Relaxed structures from a DFT study of the reaction O-AlMe(OiPr)* + O → O-Al(OiPr)(CH2)* + OH (hydrogen abstraction by a radical; following O-H* + AlMe2(OiPr) → O-AlMe(OiPr)* + CH4; the grafted Al is bonded to one O and one OH of the surface) on α-cristobalite SiO2(101) with 4.9 single silanols per nm²

They can include metastable forms and reference structures, such as a clean host or a free molecule. Learned potentials proposed many of the starting structures, and made any amorphous part.

A slab (AlC4H24O65Si32, net moment 1 μB), relaxed in r2SCAN+rVV10 with the first 40 atoms held:
126
Lattice="12.8567 0 0 -2.0524 12.6918 0 0 0 25" pbc="T T F"
H 7.08 2.814 6
H 3.353 5.987 6
H -0.375 9.16 6
H 8.755 12.333 6
H 1.73 0.184 6.474
H 10.859 3.357 6.474
H 7.132 6.53 6.474
H 3.405 9.703 6.474
O 5.86 1.102 7.332
O 2.133 4.275 7.332
O 11.262 7.448 7.332
O 7.535 10.621 7.332
Si 6.589 2.542 7.355
Si 2.862 5.715 7.355
Si -0.866 8.888 7.355
Si 8.264 12.061 7.355
Si 2.254 0.294 7.843
O 9.266 0.518 7.774
Si 11.383 3.467 7.843
O 5.539 3.691 7.774
Si 7.656 6.64 7.843
O 1.812 6.864 7.774
Si 3.929 9.813 7.843
O 10.942 10.037 7.774
O 0 2.816 7.898
O 9.129 5.989 7.898
O 5.402 9.162 7.898
O 1.675 12.335 7.898
Si 5.232 0.017 8.345
O 2.383 1.84 8.29
Si 1.505 3.19 8.345
O 11.512 5.013 8.29
Si 10.634 6.363 8.345
O 7.785 8.186 8.29
Si 6.907 9.536 8.345
O 4.058 11.358 8.29
O 7.806 2.577 8.414
O 4.078 5.75 8.414
O 0.351 8.923 8.414
O 9.48 12.096 8.414
Si 9.106 1.719 8.855
O 10.406 2.675 8.866
Si 5.378 4.894 8.855
O 6.681 5.849 8.863
Si 1.65 8.064 8.851
O 2.953 9.02 8.863
Si 10.782 11.237 8.855
O -0.777 12.197 8.862
O 5.223 0.676 9.817
O 1.517 3.836 9.82
O 10.643 6.999 9.827
O 6.933 10.191 9.819
O 1.457 7.467 10.338
O 8.927 1.144 10.361
O 5.195 4.343 10.363
O 10.609 10.651 10.351
O 5.461 8.522 11.207
Si 6.254 9.929 11.249
Si 4.524 0.465 11.255
O 0.037 2.207 11.253
Si 0.836 3.618 11.262
O 9.181 5.356 11.267
Si 9.969 6.773 11.27
O 1.689 11.746 11.251
O 3.555 1.698 11.607
O -0.176 4.84 11.573
O 8.956 7.989 11.593
O 5.217 11.129 11.585
Si 9.395 1.362 11.899
Si 5.643 4.565 11.905
Si 1.921 7.724 11.87
Si 11.078 10.881 11.889
O 3.392 7.113 12.137
O 10.862 0.773 12.188
O 7.11 3.951 12.177
O 2.051 9.294 12.183
O -0.317 10.276 12.18
O -1.677 12.456 12.223
O 5.736 0.481 12.345
O 9.467 2.924 12.281
O 5.772 6.133 12.286
Si 12.422 1.145 12.392
O 1.983 3.652 12.396
Si 8.661 4.317 12.404
O 11.125 6.804 12.402
Si 4.933 7.506 12.365
O 7.399 9.967 12.389
Si 1.238 10.679 12.41
Si -0.398 5.948 12.736
Si 8.733 9.114 12.741
Si 4.985 12.301 12.66
O 8.336 0.539 12.832
Si 3.305 2.797 12.787
O 4.581 3.801 12.849
O 0.865 6.953 12.827
O 9.997 10.115 12.826
O 5.16 8.257 13.802
O 1.599 11.293 13.827
O -0.164 1.796 13.858
O 8.908 4.984 13.871
O 4.558 11.523 14.098
H 0.755 1.762 14.168
O 2.958 2.108 14.195
H 9.821 4.951 14.189
O -0.741 5.216 14.151
H 6.049 8.171 14.174
O 8.377 8.401 14.161
H 4.915 10.624 14.214
H -0.293 4.387 14.348
H 8.792 7.554 14.355
H 6.246 2.616 14.541
H 3.624 1.496 14.635
Al 2.805 11.633 15.018
H 7.368 1.428 15.231
O 4.739 0.632 15.374
C 6.601 2.17 15.47
H 7.07 2.954 16.068
C 5.454 1.525 16.231
H 2.476 9.344 16.362
C 3.047 10.271 16.358
H 4.74 2.307 16.518
H 6.684 0.062 17.236
H 3.741 10.307 17.196
C 5.935 0.819 17.485
H 5.107 0.329 18
H 6.397 1.532 18.17

A slab (AlC4H24O65Si32, net moment 1 μB), relaxed in r2SCAN+rVV10 with the first 40 atoms held:
126
Lattice="12.8567 0 0 -2.0524 12.6918 0 0 0 25" pbc="T T F"
H 7.08 2.814 6
H 3.353 5.987 6
H -0.375 9.16 6
H 8.755 12.333 6
H 1.73 0.184 6.474
H 10.859 3.357 6.474
H 7.132 6.53 6.474
H 3.405 9.703 6.474
O 5.86 1.102 7.332
O 2.133 4.275 7.332
O 11.262 7.448 7.332
O 7.535 10.621 7.332
Si 6.589 2.542 7.355
Si 2.862 5.715 7.355
Si -0.866 8.888 7.355
Si 8.264 12.061 7.355
Si 2.254 0.294 7.843
O 9.266 0.518 7.774
Si 11.383 3.467 7.843
O 5.539 3.691 7.774
Si 7.656 6.64 7.843
O 1.812 6.864 7.774
Si 3.929 9.813 7.843
O 10.942 10.037 7.774
O 0 2.816 7.898
O 9.129 5.989 7.898
O 5.402 9.162 7.898
O 1.675 12.335 7.898
Si 5.232 0.017 8.345
O 2.383 1.84 8.29
Si 1.505 3.19 8.345
O 11.512 5.013 8.29
Si 10.634 6.363 8.345
O 7.785 8.186 8.29
Si 6.907 9.536 8.345
O 4.058 11.358 8.29
O 7.806 2.577 8.414
O 4.078 5.75 8.414
O 0.351 8.923 8.414
O 9.48 12.096 8.414
Si 9.106 1.719 8.855
O 10.406 2.675 8.866
Si 5.378 4.894 8.855
O 6.681 5.85 8.862
Si 1.65 8.063 8.851
O 2.952 9.02 8.863
Si 10.782 11.237 8.855
O -0.777 12.197 8.862
O 5.217 0.675 9.817
O 1.517 3.834 9.821
O 10.643 7 9.827
O 6.937 10.192 9.818
O 1.459 7.462 10.336
O 8.925 1.145 10.362
O 5.199 4.343 10.363
O 10.609 10.651 10.351
O 5.457 8.529 11.204
Si 6.256 9.933 11.247
Si 4.521 0.47 11.258
O 0.033 2.208 11.254
Si 0.833 3.618 11.262
O 9.179 5.36 11.268
Si 9.97 6.775 11.27
O 1.682 11.753 11.262
O 3.557 1.706 11.615
O -0.178 4.842 11.572
O 8.956 7.992 11.594
O 5.224 11.139 11.579
Si 9.394 1.365 11.9
Si 5.646 4.571 11.904
Si 1.923 7.722 11.866
Si 11.077 10.882 11.889
O 3.395 7.113 12.136
O 10.859 0.772 12.187
O 7.111 3.953 12.181
O 2.051 9.294 12.171
O -0.32 10.275 12.182
O -1.677 12.457 12.222
O 5.736 0.481 12.344
O 9.469 2.927 12.28
O 5.78 6.14 12.278
Si 12.419 1.145 12.392
O 1.977 3.651 12.399
Si 8.661 4.32 12.407
O 11.125 6.806 12.402
Si 4.935 7.51 12.363
O 7.397 9.969 12.39
Si 1.236 10.675 12.411
Si -0.397 5.951 12.735
Si 8.732 9.116 12.742
Si 4.987 12.305 12.657
O 8.332 0.55 12.837
Si 3.307 2.808 12.792
O 4.574 3.821 12.846
O 0.867 6.954 12.825
O 9.995 10.118 12.827
O 5.162 8.259 13.8
O 1.6 11.271 13.837
O -0.17 1.794 13.859
O 8.909 4.985 13.873
O 4.562 11.522 14.092
H 0.746 1.758 14.175
O 2.971 2.133 14.209
H 9.822 4.95 14.193
O -0.739 5.22 14.151
H 6.05 8.171 14.174
O 8.374 8.404 14.162
H 4.932 10.63 14.216
H -0.284 4.396 14.353
H 8.795 7.561 14.362
H 3.661 1.559 14.664
H 7.014 2.014 14.789
Al 2.812 11.642 15.007
H 5.717 3.159 15.151
O 4.79 0.651 15.337
C 6.398 2.427 15.59
C 5.61 1.334 16.293
H 7.055 2.943 16.292
C 3.093 10.38 16.433
H 2.508 9.471 16.555
H 6.317 0.612 16.728
H 4.01 2.592 16.985
H 3.826 10.48 17.232
C 4.73 1.882 17.401
H 4.179 1.075 17.886
H 5.328 2.398 18.154
